Relaxed surfaces of PtCo3 (Pmma)

Miller indices refer to the conventional cell with roughly a = 3.7 Å, b = 3.6 Å, c = 7.3 Å. A slab's termination, or an adsorbate's site, needn't be the most stable one. Unless it was free, the lattice is the bulk crystal's, which may come from another functional.

A (112) slab (24 Co and 8 Pt atoms, net moment 47.2 μB), relaxed in RPBE:
32
Lattice="5.2449 0 0 -0.0581 9.0015 0 0 0 20.7266" pbc="T T F"
Pt 1.931 1.059 7.063
Pt 0.58 3.437 7.137
Co 4.578 1.097 7.193
Co 0.615 7.796 7.237
Co 3.177 7.794 7.233
Co 3.221 3.504 7.263
Co 1.932 5.648 7.307
Co 4.521 5.658 7.304
Co 0.625 1.922 9.245
Co 3.219 6.307 9.248
Co 1.893 8.551 9.191
Pt 3.243 1.926 9.34
Co 1.921 4.173 9.316
Co 4.56 4.179 9.294
Co 0.627 6.325 9.27
Pt 4.516 8.543 9.278
Pt 0.67 0.458 11.448
Co 0.627 4.823 11.432
Co 3.265 4.829 11.41
Pt 1.943 7.076 11.386
Co 3.294 0.451 11.535
Co 1.968 2.695 11.479
Co 4.56 2.677 11.457
Co 4.562 7.079 11.482
Co 0.666 3.343 13.422
Co 3.255 3.354 13.42
Co 2.009 1.207 13.493
Co 4.572 1.206 13.489
Co 1.966 5.497 13.464
Co 0.609 7.904 13.534
Pt 4.607 5.565 13.59
Pt 3.256 7.943 13.664

A (112) slab with O added as an adsorbate (48 Co, 1 O and 16 Pt atoms, net moment 95.3 μB), relaxed in RPBE with the first 32 atoms held:
65
Lattice="5.1868 9.0015 0 -5.303 9.0015 0 0 0 20.7266" pbc="T T F"
Pt -3.372 10.06 5.813
Pt 1.873 10.06 5.813
Pt 0.58 3.437 5.887
Co -0.725 10.099 5.943
Co 4.52 10.099 5.943
Pt 0.522 12.438 5.887
Co -2.024 3.504 6.013
Co -2.068 7.794 5.983
Co 0.615 7.796 5.987
Co 3.177 7.794 5.983
Co -2.082 12.506 6.013
Co 0.557 16.797 5.987
Co -3.313 5.648 6.057
Co 1.932 5.648 6.057
Co -0.724 5.658 6.054
Co -0.782 14.66 6.054
Co -3.352 8.551 7.941
Co 1.893 8.551 7.941
Co 0.625 1.922 7.995
Co -0.685 4.179 8.044
Co -2.026 6.307 7.998
Co 0.627 6.325 8.02
Co 3.219 6.307 7.998
Pt -0.729 8.543 8.028
Pt 4.516 8.543 8.028
Co 0.567 10.924 7.995
Co -0.743 13.181 8.044
Co 0.569 15.326 8.02
Co 1.921 4.173 8.066
Pt -2.06 10.927 8.09
Pt 3.185 10.927 8.09
Co 1.863 13.174 8.066
Pt -3.296 7.07 10.119
Pt 1.936 7.082 10.15
Co -0.677 2.673 10.197
Co -1.976 4.825 10.154
Co 0.634 4.82 10.175
Co -0.674 7.094 10.248
Pt -4.627 9.452 10.192
Pt 0.622 9.462 10.175
Co -3.333 11.689 10.221
Co -0.747 11.669 10.215
Co 1.922 11.686 10.235
Co -2.042 13.829 10.158
Co 0.571 13.819 10.167
Co -0.739 16.066 10.215
Co -1.995 9.451 10.299
Co 3.229 9.458 10.29
Co 0.627 12.389 12.148
Co -0.666 1.214 12.225
Co 0.676 3.346 12.167
Co -1.972 3.351 12.158
Co 1.969 5.503 12.211
Co -3.293 10.211 12.233
Co -2.054 12.356 12.16
Co 1.917 14.498 12.204
Pt -0.63 5.556 12.328
Co -4.624 7.895 12.274
Co -0.763 10.239 12.314
Co 1.979 10.232 12.317
Pt -0.693 14.557 12.329
Co 0.633 7.846 12.368
Pt -2.046 7.897 12.397
Pt 3.319 7.92 12.384
O 0.608 9.462 13.363

A (112) slab with O added as an adsorbate (48 Co, 1 O and 16 Pt atoms, net moment 95.1 μB), relaxed in RPBE with the first 32 atoms held:
65
Lattice="5.1868 9.0015 0 -5.303 9.0015 0 0 0 20.7266" pbc="T T F"
Pt -3.372 10.06 5.813
Pt 1.873 10.06 5.813
Pt 0.58 3.437 5.887
Co -0.725 10.099 5.943
Co 4.52 10.099 5.943
Pt 0.522 12.438 5.887
Co -2.024 3.504 6.013
Co -2.068 7.794 5.983
Co 0.615 7.796 5.987
Co 3.177 7.794 5.983
Co -2.082 12.506 6.013
Co 0.557 16.797 5.987
Co -3.313 5.648 6.057
Co 1.932 5.648 6.057
Co -0.724 5.658 6.054
Co -0.782 14.66 6.054
Co -3.352 8.551 7.941
Co 1.893 8.551 7.941
Co 0.625 1.922 7.995
Co -0.685 4.179 8.044
Co -2.026 6.307 7.998
Co 0.627 6.325 8.02
Co 3.219 6.307 7.998
Pt -0.729 8.543 8.028
Pt 4.516 8.543 8.028
Co 0.567 10.924 7.995
Co -0.743 13.181 8.044
Co 0.569 15.326 8.02
Co 1.921 4.173 8.066
Pt -2.06 10.927 8.09
Pt 3.185 10.927 8.09
Co 1.863 13.174 8.066
Co -1.981 4.822 10.148
Pt -3.3 7.072 10.125
Pt 1.944 7.07 10.124
Co -0.669 2.677 10.207
Co 0.64 4.807 10.199
Co -0.68 7.07 10.216
Pt -4.618 9.46 10.204
Pt 0.616 9.455 10.182
Co -3.337 11.7 10.231
Co -0.749 11.676 10.218
Co 1.911 11.691 10.223
Co -2.044 13.815 10.18
Co 0.568 13.818 10.172
Co -0.739 16.078 10.223
Co 3.238 9.444 10.27
Co -2.011 9.46 10.295
Co 1.956 5.591 12.214
Co -0.665 10.162 12.233
Co 1.945 10.2 12.23
Co 4.459 10.195 12.217
Co 0.614 12.346 12.164
Co 3.194 12.351 12.159
Co 1.905 14.502 12.208
Co 0.624 3.359 12.263
Pt -0.656 5.562 12.321
Co -4.632 7.891 12.273
Co 0.612 7.884 12.273
Co -3.322 10.124 12.323
Co -1.992 12.371 12.257
Pt -0.683 14.572 12.325
Pt -1.985 7.922 12.395
Pt 3.257 7.936 12.404
O -3.333 11.661 13.375

A (112) slab with O added as an adsorbate (48 Co, 1 O and 16 Pt atoms, net moment 95.2 μB), relaxed in RPBE with the first 32 atoms held:
65
Lattice="5.1868 9.0015 0 -5.303 9.0015 0 0 0 20.7266" pbc="T T F"
Pt -3.372 10.06 5.813
Pt 1.873 10.06 5.813
Pt 0.58 3.437 5.887
Co -0.725 10.099 5.943
Co 4.52 10.099 5.943
Pt 0.522 12.438 5.887
Co -2.024 3.504 6.013
Co -2.068 7.794 5.983
Co 0.615 7.796 5.987
Co 3.177 7.794 5.983
Co -2.082 12.506 6.013
Co 0.557 16.797 5.987
Co -3.313 5.648 6.057
Co 1.932 5.648 6.057
Co -0.724 5.658 6.054
Co -0.782 14.66 6.054
Co -3.352 8.551 7.941
Co 1.893 8.551 7.941
Co 0.625 1.922 7.995
Co -0.685 4.179 8.044
Co -2.026 6.307 7.998
Co 0.627 6.325 8.02
Co 3.219 6.307 7.998
Pt -0.729 8.543 8.028
Pt 4.516 8.543 8.028
Co 0.567 10.924 7.995
Co -0.743 13.181 8.044
Co 0.569 15.326 8.02
Co 1.921 4.173 8.066
Pt -2.06 10.927 8.09
Pt 3.185 10.927 8.09
Co 1.863 13.174 8.066
Co -1.987 4.823 10.141
Pt -3.295 7.08 10.121
Pt 1.945 7.071 10.126
Co -2.046 13.821 10.141
Co -0.681 2.677 10.231
Co 0.625 4.82 10.164
Co -0.678 7.066 10.212
Pt 0.612 9.45 10.189
Pt -4.637 9.457 10.226
Co -3.345 11.692 10.246
Co -0.734 11.67 10.186
Co 1.904 11.683 10.213
Co 0.569 13.822 10.176
Co -0.74 16.074 10.221
Co 3.235 9.449 10.282
Co -2.016 9.454 10.284
Co -1.997 12.344 12.141
Co 3.137 12.368 12.148
Co 1.958 5.491 12.192
Co -0.716 10.195 12.227
Co 1.936 10.193 12.234
Co 0.607 12.341 12.159
Co 1.89 14.518 12.205
Co 0.687 3.368 12.263
Pt -0.653 5.56 12.311
Co 0.614 7.885 12.273
Co 4.43 10.215 12.346
Pt -0.709 14.549 12.329
Co 0.565 16.802 12.263
Pt -1.976 7.929 12.388
Pt 3.247 7.921 12.393
Co -3.232 10.201 12.353
O 0.656 1.877 13.395
